Relaxed point defects in Li8CdSn4Te3S10 (C2)

Each is one defect in a periodic cell, named by the atoms that it adds and removes. Nearby atoms may have rearranged, and its site needn't be the most stable one. Unless it was free, the lattice is the bulk crystal's, which may come from another functional.

One S vacancy (Cd3Li24S29Sn12Te9, charge +2), loosely relaxed in r2SCAN:
77
Lattice="6.427 8.7462 0.0051 6.427 -8.7462 0.0051 -1.3859 0 -17" pbc="T T T"
Te 5.032 -7.116 -16.978
Te 4.95 4.441 -16.975
Li 9.531 -2.306 -16.363
Li 2.743 -5.499 -16.28
Li 2.812 0.267 -16.293
S 1.237 -1.461 -15.631
S 7.646 1.498 -15.621
Sn -0.657 -0.189 -14.994
Sn 5.685 2.661 -14.965
Sn 5.055 -2.642 -14.772
S 3.802 1.325 -14.361
S 3.588 -4.34 -14.278
S 10.235 -1.377 -14.331
Li 8.719 0.44 -13.773
Li 1.863 -2.632 -13.616
Li 2.366 2.854 -13.272
Te 6.327 -7.119 -12.962
Te 6.51 -1.321 -12.921
Te 6.22 4.445 -12.92
Li 4.063 -5.606 -12.193
Li 4.168 0.207 -12.223
Li 4.087 6.157 -12.248
S 2.5 -1.428 -11.636
S 8.892 1.445 -11.594
S 2.539 4.439 -11.54
Sn 0.637 -0.151 -10.898
Sn 7.021 2.722 -10.872
Sn 7.033 -3.152 -10.8
S 5.051 -4.4 -10.37
S 5.061 1.426 -10.358
S 5.118 7.289 -10.384
Li 3.114 -2.953 -9.815
Li 9.589 -0.062 -9.795
Li 3.174 2.879 -9.746
S 7.729 -1.59 -9.126
S 1.334 1.331 -9.139
S 7.75 4.217 -9.135
Cd 5.728 -6.035 -8.459
Cd 5.76 5.668 -8.464
Cd 5.71 -0.174 -8.443
S 3.699 -1.61 -7.87
S 10.14 1.303 -7.861
S 3.74 4.251 -7.839
Li 8.34 -2.956 -7.167
Li 1.901 -0.044 -7.175
Li 8.319 2.853 -7.176
S 6.384 -4.371 -6.637
S 6.38 1.448 -6.583
S 6.398 7.289 -6.586
Sn 4.399 -3.112 -6.119
Sn 10.856 -0.169 -6.086
Sn 4.421 2.753 -6.075
S 8.975 -1.426 -5.393
S 2.533 1.492 -5.396
S 8.949 4.386 -5.395
Li 7.374 -5.555 -4.771
Li 7.388 0.253 -4.725
Li 7.367 6.081 -4.703
Te 5.123 -7.114 -4.069
Te 5.131 -1.344 -4.08
Te 5.108 4.5 -4.017
Li 2.921 0.239 -3.364
Li 9.334 -2.55 -3.295
Li 9.285 3.216 -3.298
S 7.726 -4.292 -2.706
S 1.306 -1.421 -2.641
S 7.721 1.453 -2.644
Sn 5.707 -3.202 -2.115
Sn 12.24 -0.162 -2.079
Sn 5.769 2.662 -2.059
S 3.799 -4.362 -1.362
S 10.295 -1.356 -1.401
S 3.901 1.337 -1.418
Li 2.127 2.832 -1.254
Li 8.851 0.479 -0.782
Li 2.189 -2.625 -0.744
Te 6.563 -1.339 -0.131

One S vacancy (Cd3Li24S29Sn12Te9, charge -2), loosely relaxed in r2SCAN:
77
Lattice="6.427 8.7462 0.0051 6.427 -8.7462 0.0051 -1.3859 0 -17" pbc="T T T"
Te 4.849 4.496 -16.959
Te 5.253 -6.405 -16.763
Te 5.183 -1.637 -16.782
Li 9.083 -2.308 -16.262
Li 2.948 0.158 -16.283
Li 2.738 -5.401 -16.063
S 1.142 -1.354 -15.739
S 7.574 1.487 -15.674
Sn -0.805 -0.02 -15.375
Sn 5.65 2.678 -14.982
Sn 5.889 -3.892 -14.919
S 10.167 -1.224 -14.454
S 3.685 1.488 -14.349
S 3.589 -4.245 -14.13
Li 2.175 -2.389 -13.763
Li 8.483 0.383 -13.67
Li 2.134 3.099 -13.452
Te 6.313 -1.317 -13.073
Te 6.269 -7.17 -13.016
Te 6.301 4.53 -13.001
Li 4.098 6.24 -12.383
Li 4.191 0.224 -12.289
Li 4.054 -5.54 -12.219
S 2.491 -1.372 -11.575
S 2.529 4.543 -11.599
S 8.901 1.512 -11.519
Sn 7.015 -2.921 -10.989
Sn 0.605 -0.081 -10.936
Sn 7.003 2.798 -10.924
S 5.116 -4.316 -10.377
S 5.033 1.516 -10.377
S 5.071 7.335 -10.415
Li 3.145 -2.941 -9.814
Li 3.1 2.951 -9.832
Li 9.566 -0.007 -9.711
S 7.734 -1.558 -9.104
S 1.319 1.36 -9.125
S 7.699 4.273 -9.136
Cd 5.74 -5.93 -8.501
Cd 5.725 -0.131 -8.513
Cd 5.693 5.738 -8.507
S 3.718 4.248 -7.854
S 3.743 -1.597 -7.828
S 10.229 1.337 -7.761
Li 8.333 -2.933 -7.189
Li 1.888 -0.058 -7.193
Li 8.357 2.865 -7.209
S 6.421 -4.362 -6.596
S 6.374 1.467 -6.601
S 6.385 7.286 -6.605
Sn 4.393 2.745 -6.079
Sn 4.462 -3.075 -6.042
Sn 10.922 -0.096 -5.905
S 8.971 -1.382 -5.447
S 2.519 1.46 -5.401
S 9.037 4.333 -5.402
Li 7.371 5.976 -4.801
Li 7.197 -5.714 -4.74
Li 7.374 0.261 -4.701
Te 5.163 -1.346 -3.991
Te 5.095 4.485 -4.038
Te 5.228 -7.377 -3.701
Li 9.238 -2.593 -3.385
Li 2.837 0.111 -3.34
Li 9.469 3.171 -3.271
S 7.67 -4.325 -2.845
S 1.337 -1.673 -2.792
S 7.774 1.505 -2.645
Sn 5.804 2.663 -2.045
Sn 5.788 -3.161 -1.933
S 10.131 -1.648 -1.453
Sn 5.959 8.153 -1.485
S 3.953 1.298 -1.436
Li 2.265 2.93 -1.354
S 3.838 -4.383 -1.331
Li 2.245 -2.64 -0.828
Li 8.633 0.138 -0.776

One S vacancy (Cd3Li24S29Sn12Te9, charge +1, atomic moments summing to 0.6 μB), relaxed in r2SCAN:
77
Lattice="6.427 8.7462 0.0051 6.427 -8.7462 0.0051 -1.3859 0 -17" pbc="T T T"
Te 5.049 -7.112 -16.984
Te 4.904 4.448 -16.946
Li 2.929 0.177 -16.395
Li 9.398 -2.294 -16.313
Li 2.743 -5.458 -16.249
S 1.246 -1.492 -15.642
S 7.65 1.488 -15.646
Sn -0.628 -0.186 -15.005
Sn 5.678 2.615 -14.982
Sn 4.453 -2.232 -14.565
S 3.793 1.288 -14.38
S 3.609 -4.427 -14.279
S 10.261 -1.364 -14.336
Li 8.702 0.445 -13.74
Li 1.786 -2.83 -13.616
Li 2.396 2.855 -13.25
Te 6.345 -7.112 -12.974
Te 6.589 -1.375 -12.96
Te 6.132 4.385 -12.906
Li 4.038 6.162 -12.25
Li 4.061 -5.541 -12.216
Li 4.281 0.147 -12.207
S 2.49 -1.464 -11.678
S 8.933 1.483 -11.566
S 2.543 4.429 -11.501
Sn 0.645 -0.161 -10.935
Sn 7.022 2.702 -10.867
Sn 7.036 -3.105 -10.847
S 5.074 -4.385 -10.374
S 5.119 7.288 -10.404
S 5.054 1.428 -10.322
Li 3.131 -2.965 -9.831
Li 9.578 -0.066 -9.786
Li 3.166 2.882 -9.728
S 1.338 1.302 -9.156
S 7.756 -1.612 -9.097
S 7.739 4.227 -9.147
Cd 5.743 -6.029 -8.502
Cd 5.752 5.677 -8.478
Cd 5.754 -0.188 -8.442
S 3.722 -1.613 -7.882
S 10.159 1.307 -7.858
S 3.74 4.259 -7.825
Li 1.915 -0.059 -7.194
Li 8.332 2.865 -7.191
Li 8.331 -2.961 -7.15
S 6.383 -4.388 -6.643
S 6.398 1.46 -6.583
S 6.398 7.29 -6.589
Sn 4.421 -3.097 -6.111
Sn 10.858 -0.164 -6.079
Sn 4.435 2.755 -6.073
S 8.972 -1.417 -5.381
S 2.545 1.482 -5.413
S 8.96 4.397 -5.413
Li 7.372 -5.575 -4.787
Li 7.372 0.259 -4.711
Li 7.374 6.082 -4.708
Te 5.142 -7.119 -4.058
Te 5.136 -1.357 -4.067
Te 5.114 4.515 -4.019
Li 2.934 0.245 -3.364
Li 9.325 -2.564 -3.285
Li 9.321 3.27 -3.306
S 7.721 -4.316 -2.755
S 7.748 1.531 -2.682
S 1.321 -1.428 -2.641
Sn 5.755 -3.162 -2.063
Sn 12.259 -0.169 -2.061
Sn 5.774 2.68 -2.057
S 3.834 -4.357 -1.369
S 10.305 -1.353 -1.405
S 3.886 1.378 -1.429
Li 2.138 2.905 -1.22
Li 8.794 0.462 -0.816
Li 2.19 -2.667 -0.75
Te 6.704 -1.435 -0.117

One Te vacancy (Cd3Li24S30Sn12Te8, charge +2), loosely relaxed in r2SCAN:
77
Lattice="6.427 8.7462 0.0051 6.427 -8.7462 0.0051 -1.3859 0 -17" pbc="T T T"
Te 5.04 -1.321 -16.992
Li 2.661 -5.365 -16.198
Li 9.262 -2.72 -16.234
Li 2.846 0.384 -16.229
S 1.233 -1.418 -15.676
S 7.62 -4.391 -15.634
S 7.677 1.49 -15.648
Sn 5.722 -3.121 -14.98
Sn 5.73 2.678 -14.971
Sn -0.556 -0.557 -14.485
S 3.809 -4.383 -14.363
S 10.145 -1.391 -14.349
S 3.791 1.486 -14.324
Li 2.262 -2.643 -13.712
Li 8.559 0.401 -13.679
Li 2.226 3.254 -13.747
Te 6.378 -1.336 -12.988
Te 6.376 4.522 -12.981
Te 6.392 -7.152 -12.917
Li 4.073 -5.562 -12.275
Li 4.142 0.256 -12.266
Li 4.07 6.025 -12.237
S 2.517 -1.421 -11.612
S 8.93 1.507 -11.587
S 2.478 4.357 -11.604
Sn 7.05 -3.075 -10.913
Sn 7.049 2.761 -10.874
Sn 0.671 -0.172 -10.802
S 5.1 -4.396 -10.417
S 5.087 1.466 -10.386
S 5.099 7.293 -10.405
Li 3.169 -2.969 -9.822
Li 9.543 -0.063 -9.84
Li 3.159 2.877 -9.797
S 7.741 -1.608 -9.129
S 1.339 1.334 -9.069
S 7.752 4.263 -9.129
Cd 5.736 -5.969 -8.498
Cd 5.736 -0.16 -8.497
Cd 5.735 5.669 -8.498
S 3.728 -1.604 -7.866
S 10.131 1.336 -7.927
S 3.715 4.266 -7.866
Li 8.299 -2.966 -7.169
Li 1.924 -0.062 -7.154
Li 8.31 2.878 -7.196
S 6.37 -4.398 -6.578
S 6.381 1.467 -6.611
S 6.369 7.294 -6.591
Sn 10.797 -0.17 -6.197
Sn 4.416 -3.079 -6.09
Sn 4.419 2.761 -6.125
S 8.956 -1.416 -5.379
S 2.54 1.508 -5.407
S 8.988 4.36 -5.39
Li 7.394 6.027 -4.758
Li 7.401 -5.556 -4.718
Li 7.33 0.263 -4.729
Te 5.076 -7.14 -4.091
Te 5.087 -1.322 -4.021
Te 5.088 4.524 -4.014
Li 9.209 -2.634 -3.277
Li 2.908 0.406 -3.312
Li 9.239 3.252 -3.25
S 7.677 1.486 -2.667
S 7.666 -4.379 -2.63
S 1.318 -1.385 -2.648
Sn 12.021 -0.542 -2.499
Sn 5.749 -3.124 -2.012
Sn 5.737 2.678 -2.025
S 3.845 -4.391 -1.364
S 10.241 -1.405 -1.312
S 3.793 1.488 -1.343
Li 8.804 -5.368 -0.796
Li 2.201 -2.72 -0.765
Li 8.619 0.388 -0.758
Te 6.425 4.493 -0.001

One Te vacancy (Cd3Li24S30Sn12Te8, charge -2), loosely relaxed in r2SCAN:
77
Lattice="6.427 8.7462 0.0051 6.427 -8.7462 0.0051 -1.3859 0 -17" pbc="T T T"
Te 5.041 -1.345 -16.992
Li 2.707 -5.436 -16.194
Li 9.158 -2.565 -16.219
Li 2.719 0.201 -16.205
S 7.655 1.455 -15.662
S 7.592 -4.428 -15.624
S 1.129 -1.489 -15.641
Sn -0.859 0.021 -15.397
Sn 5.678 -3.18 -14.991
Sn 5.708 2.676 -15.024
S 10.231 -1.456 -14.398
S 3.772 1.464 -14.357
S 3.735 -4.359 -14.306
Li 2.132 -2.522 -13.755
Li 8.661 0.235 -13.778
Li 2.123 3.18 -13.665
Te 6.381 -7.198 -12.968
Te 6.351 -1.343 -12.993
Te 6.353 4.507 -12.998
Li 4.121 6.155 -12.358
Li 4.209 -5.65 -12.276
Li 4.097 0.231 -12.29
S 2.513 -1.436 -11.565
S 8.931 1.467 -11.643
S 2.55 4.43 -11.581
Sn 7.057 2.755 -10.97
Sn 7.054 -3.089 -10.927
Sn 0.621 -0.109 -10.942
S 5.083 -4.362 -10.374
S 5.095 1.45 -10.412
S 5.111 7.265 -10.4
Li 9.593 -0.065 -9.858
Li 3.13 -2.956 -9.796
Li 3.129 2.852 -9.799
S 7.739 -1.588 -9.155
S 7.731 4.209 -9.151
S 1.336 1.302 -9.073
Cd 5.737 -6.014 -8.498
Cd 5.736 -0.146 -8.499
Cd 5.734 5.681 -8.495
S 10.132 1.31 -7.928
S 3.731 -1.586 -7.842
S 3.734 4.208 -7.847
Li 8.338 -2.955 -7.198
Li 8.334 2.854 -7.198
Li 1.874 -0.066 -7.136
S 6.386 -4.361 -6.621
S 6.372 1.448 -6.585
S 6.357 7.267 -6.593
Sn 4.414 -3.084 -6.069
Sn 10.842 -0.107 -6.066
Sn 4.412 2.758 -6.03
S 8.954 -1.432 -5.43
S 2.539 1.469 -5.352
S 8.917 4.435 -5.416
Li 7.266 -5.641 -4.712
Li 7.367 0.232 -4.702
Li 7.349 6.161 -4.634
Te 5.086 -7.195 -4.037
Te 5.114 -1.347 -4.013
Te 5.12 4.5 -3.997
Li 9.343 3.184 -3.327
Li 9.348 -2.513 -3.239
Li 2.807 0.238 -3.214
S 7.744 -4.356 -2.677
S 1.231 -1.443 -2.594
S 7.695 1.467 -2.637
Sn 5.792 -3.181 -2.004
Sn 5.76 2.683 -1.979
Sn 12.326 0.035 -1.578
S 3.878 -4.425 -1.368
S 10.34 -1.479 -1.346
S 3.821 1.452 -1.334
Li 8.756 -5.449 -0.792
Li 2.306 -2.563 -0.776
Li 8.746 0.209 -0.785
Te 6.422 4.513 -0.008

One Te vacancy (Cd3Li24S30Sn12Te8, charge +1, atomic moments summing to 0.6 μB), relaxed in r2SCAN:
77
Lattice="6.427 8.7462 0.0051 6.427 -8.7462 0.0051 -1.3859 0 -17" pbc="T T T"
Li 2.693 -5.384 -16.193
Li 9.241 -2.749 -16.226
Li 2.806 0.396 -16.217
S 1.252 -1.427 -15.755
S 7.601 -4.434 -15.635
S 7.66 1.511 -15.645
Sn 5.721 -3.135 -14.995
Sn 5.726 2.712 -14.967
S 10.085 -1.414 -14.39
S 3.806 -4.381 -14.347
Sn -0.489 -0.86 -14.288
S 3.792 1.507 -14.32
Li 2.286 -2.587 -13.775
Li 8.6 0.407 -13.711
Li 2.181 3.228 -13.719
Te 6.365 -7.201 -12.981
Te 6.38 -1.322 -12.99
Te 6.372 4.554 -12.978
Li 4.119 -5.588 -12.277
Li 4.141 0.259 -12.27
Li 4.012 6.066 -12.274
S 2.506 -1.4 -11.61
S 8.922 1.519 -11.6
S 2.473 4.364 -11.593
Sn 7.038 -3.071 -10.917
Sn 7.048 2.788 -10.891
Sn 0.656 -0.11 -10.847
S 5.08 -4.375 -10.409
S 5.09 1.481 -10.393
S 5.106 7.306 -10.416
Li 9.557 -0.053 -9.851
Li 3.152 -2.942 -9.822
Li 3.147 2.881 -9.788
S 7.738 -1.59 -9.144
S 1.337 1.339 -9.061
S 7.744 4.272 -9.128
Cd 5.735 -5.957 -8.496
Cd 5.736 -0.143 -8.496
Cd 5.736 5.712 -8.494
S 3.73 -1.588 -7.855
S 10.132 1.341 -7.936
S 3.725 4.273 -7.867
Li 8.318 -2.938 -7.172
Li 8.323 2.882 -7.204
Li 1.91 -0.053 -7.143
S 6.389 -4.371 -6.589
S 6.381 1.482 -6.605
S 6.363 7.308 -6.579
Sn 4.429 -3.07 -6.08
Sn 10.815 -0.101 -6.141
Sn 4.42 2.788 -6.104
S 8.965 -1.396 -5.384
S 2.545 1.522 -5.395
S 8.992 4.373 -5.402
Li 7.35 -5.581 -4.716
Li 7.33 0.264 -4.723
Li 7.456 6.076 -4.71
Te 5.103 -7.185 -4.02
Te 5.089 -1.319 -4.012
Te 5.094 4.554 -4.021
Li 2.867 0.406 -3.284
Li 9.287 3.226 -3.279
Li 9.184 -2.573 -3.21
Sn 11.945 -0.865 -2.73
S 7.68 1.505 -2.669
S 7.665 -4.371 -2.647
S 1.382 -1.402 -2.592
Sn 5.743 -3.131 -2.008
Sn 5.741 2.708 -2.034
S 3.864 -4.429 -1.365
S 3.81 1.504 -1.346
S 10.223 -1.42 -1.225
Li 8.774 -5.387 -0.807
Li 2.223 -2.746 -0.767
Li 8.661 0.394 -0.768
Te 6.42 -1.318 0.002
Te 6.425 4.5 0.001

One Li vacancy (Cd3Li23S30Sn12Te9, charge -1), loosely relaxed in r2SCAN:
77
Lattice="6.427 8.7462 0.0051 6.427 -8.7462 0.0051 -1.3859 0 -17" pbc="T T T"
Te 5.045 -7.151 -16.978
Te 5.04 4.516 -16.98
Li 2.788 -5.505 -16.213
Li 9.212 -2.604 -16.224
Li 2.802 0.299 -16.231
S 7.643 -4.353 -15.634
S 1.21 -1.419 -15.593
S 7.596 1.483 -15.622
Sn 5.683 -3.178 -14.97
Sn -0.71 -0.189 -14.919
Sn 5.667 2.694 -14.946
S 10.193 -1.43 -14.355
S 3.792 -4.397 -14.335
S 3.715 1.493 -14.326
Li 2.203 -2.66 -13.716
Li 8.638 0.364 -13.696
Li 2.03 3.182 -13.671
Te 6.395 -1.327 -12.979
Te 6.101 -7.09 -12.889
Te 6.359 4.488 -12.947
Li 4.141 0.234 -12.286
Li 4.108 6.094 -12.292
S 2.486 -1.398 -11.631
S 8.927 1.439 -11.559
S 2.528 4.411 -11.602
Sn 0.602 -0.111 -10.974
Sn 7.046 -3.094 -10.92
Sn 7.08 2.704 -10.918
S 5.114 -4.427 -10.496
S 5.065 1.466 -10.389
S 5.098 7.284 -10.399
Li 3.163 -3.025 -9.906
Li 9.554 -0.065 -9.808
Li 3.128 2.875 -9.817
S 7.735 -1.615 -9.118
S 1.315 1.311 -9.143
S 7.744 4.218 -9.139
Cd 5.732 -5.957 -8.575
Cd 5.727 -0.164 -8.536
Cd 5.756 5.673 -8.533
S 3.727 -1.633 -7.898
S 10.168 1.321 -7.853
S 3.735 4.243 -7.853
Li 8.316 -2.965 -7.175
Li 1.898 -0.062 -7.216
Li 8.326 2.866 -7.194
S 6.376 -4.397 -6.603
S 6.377 1.439 -6.606
S 6.384 7.271 -6.594
Sn 4.417 -3.087 -6.097
Sn 10.861 -0.153 -6.077
Sn 4.422 2.749 -6.089
S 8.97 -1.42 -5.388
S 2.537 1.476 -5.405
S 8.959 4.399 -5.389
Li 7.358 -5.582 -4.708
Li 7.359 0.258 -4.709
Li 7.361 6.086 -4.698
Te 5.125 -7.158 -4.008
Te 5.114 -1.326 -4.036
Te 5.114 4.503 -4.018
Li 9.309 -2.581 -3.265
Li 2.884 0.323 -3.273
Li 9.318 3.25 -3.263
S 7.722 -4.336 -2.65
S 7.727 1.498 -2.652
S 1.304 -1.432 -2.638
Sn 5.777 -3.135 -1.998
Sn 12.218 -0.225 -1.973
Sn 5.78 2.688 -1.99
S 3.839 -4.343 -1.353
S 10.275 -1.439 -1.353
S 3.844 1.473 -1.357
Li 8.674 -5.521 -0.733
Li 2.257 -2.589 -0.71
Li 8.686 0.317 -0.742
Te 6.448 -1.31 -0.002

One Sn vacancy (Cd3Li24S30Sn11Te9, charge -4), loosely relaxed in r2SCAN:
77
Lattice="6.427 8.7462 0.0051 6.427 -8.7462 0.0051 -1.3859 0 -17" pbc="T T T"
Te 5.065 -1.314 -16.963
Te 5.125 -7.235 -16.896
Li 9.181 -2.618 -16.364
Li 2.948 -5.521 -16.288
Li 2.735 0.28 -16.174
S 7.618 -4.341 -15.668
S 7.757 1.504 -15.703
S 1.187 -1.494 -15.61
Sn 5.835 2.691 -15.002
Sn 5.761 -3.089 -14.806
Sn -0.731 -0.304 -14.559
S 10.143 -1.7 -14.452
S 3.798 -4.372 -14.352
S 3.788 1.656 -14.446
Li 8.555 0.049 -13.774
Li 2.858 4.028 -13.829
Li 2.159 -2.63 -13.702
Te 6.397 -1.38 -12.856
Te 6.173 4.547 -12.946
Te 0.497 2.041 -12.776
Li 4.198 0.257 -12.427
Li 4.266 -5.566 -12.2
S 8.955 1.484 -11.727
S 1.99 3.757 -11.655
S 2.577 -1.383 -11.589
Sn 7.079 2.746 -11.021
Sn 0.736 -0.027 -10.918
Li 6.969 -3.251 -10.748
S 5.19 7.386 -10.573
S 5.15 1.414 -10.421
S 4.92 -4.349 -10.331
Li 9.562 -0.089 -9.89
Li 3.145 -2.978 -9.807
Li 3.111 2.718 -9.836
S 7.939 -1.659 -9.21
S 7.672 4.231 -9.183
S 1.342 1.251 -8.942
Cd 5.763 -5.898 -8.697
Cd 5.991 -0.322 -8.689
Cd 5.687 5.763 -8.704
S 10.213 1.316 -7.875
S 3.738 4.241 -7.919
S 3.799 -1.533 -7.841
Li 8.308 -2.876 -7.27
Li 8.357 2.868 -7.273
Li 1.918 -0.116 -7.093
S 6.414 1.43 -6.67
S 6.434 -4.387 -6.588
S 6.351 7.206 -6.617
Sn 4.475 2.75 -6.181
Sn 4.485 -3.075 -6.147
Sn 10.85 -0.168 -6.12
S 8.988 -1.435 -5.356
S 2.599 1.517 -5.374
S 9.008 4.411 -5.435
Li 7.366 0.26 -4.758
Li 7.396 -5.554 -4.71
Li 7.38 6.067 -4.724
Te 5.161 4.475 -4.062
Te 5.181 -7.176 -4.048
Te 5.152 -1.332 -4.035
Li 9.374 -2.62 -3.298
Li 2.946 0.321 -3.273
Li 9.389 3.235 -3.314
S 1.335 -1.416 -2.692
S 7.765 1.493 -2.696
S 7.764 -4.33 -2.646
Sn 5.832 -3.102 -1.977
Sn 5.82 2.688 -2.01
Sn 12.281 -0.178 -1.931
S 3.881 -4.331 -1.402
S 10.301 -1.417 -1.447
S 3.88 1.481 -1.369
Li 8.688 0.287 -0.765
Li 8.633 -5.57 -0.711
Li 2.304 -2.556 -0.728
Te 6.494 4.523 -0.053

One Sn vacancy (Cd3Li24S30Sn11Te9, charge -3, atomic moments summing to 0.6 μB), loosely relaxed in r2SCAN:
77
Lattice="6.427 8.7462 0.0051 6.427 -8.7462 0.0051 -1.3859 0 -17" pbc="T T T"
Te 5.172 -7.118 -16.982
Li 2.942 -5.476 -16.283
Li 2.873 0.278 -16.298
Li 9.261 -2.507 -16.236
S 7.66 -4.283 -15.691
S 7.778 1.54 -15.689
S 1.286 -1.417 -15.634
Sn 5.838 2.702 -14.988
Sn 5.782 -3.053 -14.813
Sn -0.605 -0.15 -14.823
S 3.86 1.498 -14.469
S 3.796 -4.322 -14.362
S 10.303 -1.432 -14.37
Li 2.678 3.583 -13.958
Li 8.561 0.179 -13.75
Li 2.127 -2.618 -13.684
Te 6.097 4.556 -12.928
Te 6.496 -1.413 -12.842
Te 6.632 -6.788 -12.692
Li 4.276 0.212 -12.386
Li 4.056 -5.446 -12.172
S 1.911 3.539 -11.753
S 8.905 1.517 -11.693
S 2.563 -1.365 -11.6
Sn 7.019 2.763 -10.98
Li 6.983 -3.298 -10.773
Sn 0.691 -0.12 -10.833
S 5.152 7.306 -10.543
S 5.123 1.391 -10.384
S 4.935 -4.352 -10.343
Li 9.536 -0.117 -9.887
Li 3.154 -2.977 -9.799
Li 3.071 2.647 -9.813
S 7.935 -1.71 -9.228
S 7.669 4.24 -9.164
S 1.286 1.234 -8.924
Cd 5.684 -5.909 -8.66
Cd 6.002 -0.362 -8.673
Cd 5.668 5.725 -8.631
S 3.796 -1.541 -7.851
S 10.17 1.287 -7.876
S 3.715 4.205 -7.921
Li 8.305 -2.895 -7.261
Li 8.337 2.859 -7.254
Li 1.924 -0.129 -7.079
S 6.414 1.408 -6.672
S 6.411 -4.4 -6.602
S 6.35 7.204 -6.601
Sn 4.474 2.723 -6.177
Sn 4.473 -3.08 -6.144
Sn 10.84 -0.184 -6.115
S 2.594 1.5 -5.371
S 9 4.409 -5.429
S 8.985 -1.448 -5.34
Li 7.376 0.265 -4.752
Li 7.408 -5.551 -4.735
Li 7.391 6.072 -4.71
Te 5.177 -7.164 -4.062
Te 5.152 -1.319 -4.051
Te 5.161 4.489 -4.078
Li 9.393 -2.591 -3.259
Li 2.96 0.334 -3.273
Li 9.394 3.254 -3.311
S 7.781 -4.32 -2.683
S 1.354 -1.405 -2.674
S 7.786 1.511 -2.688
Sn 5.849 -3.101 -2.01
Sn 12.29 -0.166 -1.97
Sn 5.843 2.718 -2.027
S 3.897 -4.318 -1.397
S 10.343 -1.398 -1.378
S 3.899 1.517 -1.383
Li 8.726 -5.477 -0.76
Li 8.723 0.329 -0.762
Li 2.311 -2.562 -0.736
Te 6.511 -1.311 0.006
Te 6.495 4.537 -0.019

One interstitial S atom (Cd3Li24S31Sn12Te9, charge -2), loosely relaxed in r2SCAN:
79
Lattice="6.427 8.7462 0.0051 6.427 -8.7462 0.0051 -1.3859 0 -17" pbc="T T T"
Te 5.055 -1.509 -16.961
Te 5.085 4.415 -16.853
Li 9.172 3.173 -16.435
Li 9.247 -2.792 -16.271
Li 2.889 0.337 -16.231
S 7.576 1.494 -16.128
S 7.643 -4.613 -15.762
S 1.297 -1.432 -15.676
Sn 5.659 -3.523 -15.017
Sn -0.649 -0.272 -15.003
Sn 5.958 2.451 -14.621
S 3.588 -4.562 -14.452
S 10.22 -1.446 -14.416
Li 8.632 0.333 -14.363
S 3.783 1.483 -14.316
Li 2.263 -2.573 -13.718
Li 2.256 3.238 -13.749
Te 6.35 -1.546 -13.268
Te 6.382 -7.156 -13.008
Te 6.409 4.714 -12.955
S 7.125 1.218 -12.769
Li 4.132 -5.552 -12.323
Li 4.143 6.138 -12.311
Li 4.434 0.447 -12.204
S 2.626 -1.302 -11.595
S 2.56 4.451 -11.603
Sn 7.097 -2.985 -11.003
Sn 0.671 -0.134 -10.928
Sn 7.137 2.863 -10.877
S 9.406 2.076 -10.638
S 5.139 -4.25 -10.493
S 5.087 7.369 -10.419
S 5.036 1.718 -10.168
Li 3.098 -2.934 -9.824
Li 9.591 -0.039 -9.689
Li 3.06 2.99 -9.716
S 7.717 -1.517 -9.171
S 1.22 1.384 -9.127
S 7.609 4.5 -9.038
Cd 5.52 -5.985 -8.632
Cd 5.701 -0.063 -8.525
Cd 5.607 5.807 -8.443
S 3.713 -1.542 -7.865
S 3.622 4.348 -7.754
S 10.109 1.262 -7.679
Li 8.28 2.964 -7.287
Li 8.206 -2.882 -7.161
Li 1.845 -0.008 -7.195
S 6.293 -4.388 -6.683
S 6.364 1.531 -6.593
S 6.347 7.326 -6.499
Sn 4.373 -3.057 -6.108
Sn 4.401 2.816 -6.051
Sn 10.809 -0.164 -5.914
S 2.523 1.509 -5.398
S 8.936 4.406 -5.406
S 8.905 -1.45 -5.298
Li 7.292 -5.58 -4.794
Li 7.292 0.263 -4.769
Li 7.329 6.057 -4.68
Te 5.087 -1.316 -4.054
Te 5.103 4.51 -3.956
Te 5.111 -7.162 -3.907
Li 9.293 -2.665 -3.253
Li 2.871 0.326 -3.289
Li 9.276 3.212 -3.32
S 7.684 1.487 -2.771
S 7.672 -4.389 -2.722
S 1.308 -1.443 -2.647
Sn 5.749 -3.155 -2.05
Sn 12.194 -0.307 -1.953
Sn 5.834 2.71 -1.906
S 3.793 -4.349 -1.468
S 3.913 1.395 -1.393
S 10.258 -1.532 -1.348
Li 8.536 0.143 -0.99
Li 2.265 3.091 -0.894
Li 2.17 -2.686 -0.727
Te 6.464 -7.208 -0.009
